Relaxed surfaces of ZnCdLi4In4S6Se4 (C2)

Miller indices refer to the conventional cell with roughly a = 5.8 Å, b = 28.3 Å, c = 5.8 Å, beta = 90.2°. A slab's termination, or an adsorbate's site, needn't be the most stable one. Unless it was free, the lattice is the bulk crystal's, which may come from another functional.

A (041) slab (6 Cd, 24 In, 24 Li, 36 S, 24 Se and 6 Zn atoms), relaxed in r2SCAN+rVV10 with the first 42 atoms held:
120
Lattice="11.5782 0 0 2.8915 18.2502 0 0 0 27.7575" pbc="T T F"
S 1.456 6.425 11.649
S 7.245 6.425 11.649
Li 5.788 8.307 11.987
Li 11.577 8.307 11.987
Se 7.211 10.375 11.978
Se 13 10.375 11.978
In 5.788 12.501 12.284
In 11.577 12.501 12.284
S 7.309 14.455 12.453
S 13.098 14.455 12.453
Cd 5.787 16.467 12.765
Cd 11.576 16.467 12.765
S 4.433 0.206 13.116
S 10.222 0.206 13.116
Li 2.895 2.048 13.355
Li 8.684 2.048 13.355
Se 4.336 4.115 13.382
Se 10.125 4.115 13.382
In 2.894 6.229 13.663
In 8.683 6.229 13.663
S 4.331 8.238 13.897
S 10.121 8.238 13.897
In 2.893 10.256 14.095
In 8.682 10.256 14.095
Se 4.364 12.35 14.427
Se 10.154 12.35 14.427
Li 2.892 14.399 14.433
Li 8.681 14.399 14.433
S 4.265 16.346 14.798
S 10.054 16.346 14.798
Zn 2.892 18.236 15.018
Zn 8.681 18.236 15.018
S 1.356 1.892 15.206
S 7.145 1.892 15.206
In 5.788 3.95 15.501
In 11.577 3.95 15.501
Se 1.451 6.056 15.788
Se 7.24 6.056 15.788
Li 5.788 8.119 15.819
Li 11.577 8.119 15.819
S 7.244 10.022 16.108
S 13.033 10.022 16.108
S 7.619 3.013 6.974
Li 9.274 4.629 7.02
Se 1.428 6.712 7.472
Se 7.283 6.756 7.519
Li 6.011 4.514 7.613
S 7.291 10.942 7.864
S 13.063 10.916 7.869
In 12.005 8.853 8.34
In 6.221 8.902 8.377
S 13.306 14.94 8.498
S 7.503 14.975 8.508
Se 4.445 0.506 8.842
Se 10.261 0.538 8.775
Cd 6.168 12.985 8.754
Cd 11.962 12.962 8.755
Li 5.936 16.616 9.044
Li 11.796 16.659 8.96
In 8.634 2.513 9.082
S 10.183 4.577 9.305
S 4.385 4.599 9.402
In 2.84 6.533 9.586
In 8.745 6.501 9.675
In 3.25 2.477 9.783
Li 2.893 10.85 9.854
Li 8.684 10.863 9.865
Se 4.271 8.692 9.981
Se 10.062 8.727 9.984
S 4.254 12.765 10.35
S 10.038 12.766 10.353
Zn 2.818 14.708 10.461
Zn 8.611 14.704 10.462
S 10.097 16.53 10.717
S 4.265 16.56 10.758
In 5.838 0.288 11.049
In 11.489 0.289 10.978
Se 7.265 2.417 11.295
Li 11.527 4.571 11.292
Se 1.347 2.463 11.397
Li 5.851 4.498 11.39
Li 11.616 11.922 16.441
Se 7.109 13.976 16.376
Li 5.742 11.857 16.51
Se 13.011 14.017 16.473
In 11.624 16.175 16.736
In 5.694 16.162 16.813
S 7.296 18.046 16.899
S 13.131 18.097 16.94
Cd 2.801 1.742 17.358
Cd 8.594 1.768 17.36
S 4.413 3.781 17.543
S 10.206 3.805 17.551
Se 4.243 7.712 17.783
Se 10.036 7.768 17.8
Li 2.895 5.573 17.915
Li 8.689 5.602 17.92
In 9.031 14.025 17.981
In 2.947 9.949 18.091
In 8.596 9.92 18.192
S 10.115 11.877 18.406
S 4.376 11.881 18.473
In 2.842 13.965 18.677
Li 3.082 18.051 18.843
Li 8.801 18.096 18.755
Zn 6.182 3.535 18.99
Zn 11.97 3.551 18.998
Se 4.493 15.931 19.037
Se 10.257 15.966 18.964
S 7.232 1.642 19.411
S 1.458 1.674 19.424
In 6.197 7.497 19.402
In 12.002 7.5 19.378
S 1.427 5.408 19.845
S 7.205 5.39 19.827
Li 11.794 11.917 20.15
Se 13.055 9.654 20.238
Se 7.181 9.638 20.296
Li 3.468 11.84 20.75
S 13.384 13.447 20.772

A (130) slab (3 Cd, 12 In, 12 Li, 18 S, 12 Se and 3 Zn atoms), relaxed in r2SCAN+rVV10 with the first 26 atoms held:
60
Lattice="5.729 0 0 0.0023 16.649 0 0 0 29.0741" pbc="T T F"
S 4.31 8.324 11.54
Zn 0 0.015 11.56
S 1.345 14.792 12.005
Li 2.865 6.495 12.129
Se 4.156 4.375 12.501
Li 0.002 12.894 12.649
Li 2.864 2.25 12.927
Se 1.32 10.784 13.049
S 4.371 0.436 13.427
Li 0.001 8.673 13.461
S 1.421 6.804 14.025
Cd 2.866 15.123 14.011
In 5.729 4.82 14.498
S 4.387 13.187 14.631
Se 1.573 2.84 15.012
In 2.865 11.271 15.049
In 5.728 0.849 15.463
Se 4.411 9.269 15.527
In 2.864 7.263 15.991
S 1.359 15.498 16.023
S 4.308 5.304 16.479
Zn 5.73 13.645 16.5
S 1.344 11.773 16.945
Li 2.864 3.476 17.069
Se 4.154 1.356 17.44
Li 5.729 9.875 17.588
Se 4.572 7.459 7.231
Li 2.611 8.811 7.445
Se 1.674 13.879 7.751
Li 5.504 15.328 7.924
Li 3.315 5.484 8.13
S 4.483 3.432 8.426
Li 0.358 11.979 8.698
S 1.415 9.882 9.12
In 5.622 7.889 9.471
Cd 3.165 1.752 9.554
S 4.345 16.198 9.734
Se 1.594 5.956 10.009
In 2.719 14.275 10.006
In 0 3.995 10.463
Se 4.389 12.348 10.555
S 1.286 1.921 11.12
In 2.906 10.298 11.067
Li 2.778 16.006 17.943
Se 1.391 7.789 18.025
S 4.262 14.099 18.297
Li 5.665 5.806 18.483
S 1.318 3.82 18.92
Cd 2.855 12.057 18.991
In 5.717 1.756 19.503
S 4.34 10.136 19.493
In 0.288 14.418 19.928
In 2.828 8.195 20.18
Se 1.621 16.514 20.212
In 3.185 4.142 20.458
Se 4.467 6.273 20.743
Zn 0.347 10.458 20.913
S 1.346 12.545 21.007
S 4.198 2.181 21.367
S 1.364 8.83 21.967

A (130) slab (3 Cd, 12 In, 12 Li, 18 S, 12 Se and 3 Zn atoms), relaxed in r2SCAN+rVV10 with the first 28 atoms held:
60
Lattice="5.729 0 0 0.0023 16.649 0 0 0 29.4762" pbc="T T F"
S 1.344 1.163 11.486
Li 2.867 9.515 11.61
Se 4.158 7.394 11.981
Li 0.003 15.914 12.129
Li 2.866 5.27 12.408
Se 1.321 13.803 12.53
S 4.372 3.456 12.908
Li 0.002 11.692 12.941
Cd 2.865 1.493 13.492
S 1.422 9.824 13.506
In 0.002 7.84 13.979
S 4.389 16.207 14.112
Se 1.575 5.859 14.493
In 2.867 14.291 14.53
In 0.001 3.869 14.944
Se 4.412 12.288 15.008
S 1.358 1.869 15.504
In 2.866 10.283 15.472
Zn 0 0.015 15.981
S 4.31 8.324 15.96
S 1.345 14.792 16.426
Li 2.865 6.495 16.549
Se 4.156 4.375 16.921
Li 0.002 12.894 17.069
Li 2.864 2.25 17.347
Se 1.32 10.784 17.469
S 4.371 0.436 17.847
Li 0.001 8.673 17.881
Se 1.648 0.238 7.244
Li 5.53 1.769 7.4
S 4.374 6.574 7.927
Li 0.359 14.95 8.137
S 1.517 12.865 8.536
Cd 3.162 4.827 9.022
S 4.343 2.603 9.217
Se 1.677 8.879 9.364
In 2.713 0.709 9.465
In 0.37 10.99 9.545
In 5.688 6.986 9.897
Se 4.429 15.44 10.014
In 2.908 13.464 10.506
S 1.28 4.934 10.615
Zn 0.01 3.013 11.054
S 4.246 11.402 11.05
S 1.356 6.745 18.429
Cd 2.879 15.148 18.41
In 0.033 4.658 18.942
S 4.306 13.132 18.972
Se 1.573 2.703 19.487
In 2.82 11.172 19.585
In 3.217 7.135 19.93
In 5.562 0.802 20.002
Se 4.497 9.258 20.148
Zn 0.338 13.343 20.377
S 1.298 15.441 20.381
S 4.38 5.262 20.92
Li 3.176 3.221 21.366
S 1.383 11.73 21.432
Li 2.679 16.191 22.099
Se 4.391 1.232 22.176
